Relaxed structures from a DFT study of a free-standing 1.21 nm diameter [2-1-10] nanowire of Ru (P63/mmc); 23 atoms per repeat

They can include metastable forms, forms that only their symmetry keeps from distorting, and reference structures, such as a clean host or a free molecule. Many lattices were held, and may come from another functional.

A wire (23 Ru atoms), relaxed in PBEsol:
23
Lattice="2.7087 0 0 0 22.6 0 0 -11.3 19.5722" pbc="T F F"
Ru 0 1.888 5.622
Ru 1.354 4.072 5.598
Ru 0 6.412 5.62
Ru 1.354 8.591 5.63
Ru 0 3.311 7.63
Ru 1.354 1.097 7.674
Ru 1.354 5.613 7.667
Ru 0 7.921 7.658
Ru 1.354 10.162 7.75
Ru 0 1.735 9.786
Ru 1.354 4.023 9.786
Ru 0 6.372 9.786
Ru 1.354 8.712 9.786
Ru 0 10.974 9.786
Ru 1.354 10.163 11.823
Ru 1.354 1.097 11.898
Ru 0 3.311 11.943
Ru 1.354 5.613 11.905
Ru 0 7.921 11.914
Ru 1.354 8.591 13.942
Ru 0 1.888 13.951
Ru 1.354 4.072 13.974
Ru 0 6.412 13.952

A wire (23 Ru atoms), relaxed in r2SCAN:
23
Lattice="2.7087 0 0 0 22.6 0 0 -11.3 19.5722" pbc="T F F"
Ru 0 1.867 5.588
Ru 1.354 4.057 5.569
Ru 0 6.422 5.586
Ru 1.354 8.614 5.598
Ru 0 3.287 7.61
Ru 0 7.933 7.635
Ru 1.354 1.067 7.658
Ru 1.354 5.614 7.651
Ru 1.354 10.19 7.741
Ru 0 1.703 9.786
Ru 1.354 4.016 9.786
Ru 0 6.376 9.786
Ru 1.354 8.737 9.786
Ru 0 11.015 9.786
Ru 1.354 10.19 11.831
Ru 1.354 1.067 11.915
Ru 1.354 5.614 11.921
Ru 0 7.933 11.937
Ru 0 3.287 11.963
Ru 0 1.867 13.985
Ru 1.354 4.057 14.003
Ru 0 6.422 13.986
Ru 1.354 8.614 13.974

A wire (23 Ru atoms, net moment 1.1 μB), relaxed in r2SCAN:
23
Lattice="2.7087 0 0 0 22.6 0 0 -11.3 19.5722" pbc="T F F"
Ru 0 1.867 5.586
Ru 1.354 4.057 5.57
Ru 0 6.418 5.588
Ru 1.354 8.619 5.593
Ru 0 3.286 7.611
Ru 0 7.935 7.638
Ru 1.354 1.066 7.657
Ru 1.354 5.613 7.652
Ru 1.354 10.188 7.738
Ru 0 1.705 9.786
Ru 1.354 4.017 9.786
Ru 0 6.375 9.786
Ru 1.354 8.739 9.786
Ru 0 11.016 9.786
Ru 1.354 10.188 11.834
Ru 1.354 1.066 11.915
Ru 1.354 5.613 11.92
Ru 0 7.935 11.934
Ru 0 3.286 11.962
Ru 0 1.867 13.986
Ru 1.354 4.057 14.002
Ru 0 6.418 13.984
Ru 1.354 8.619 13.979
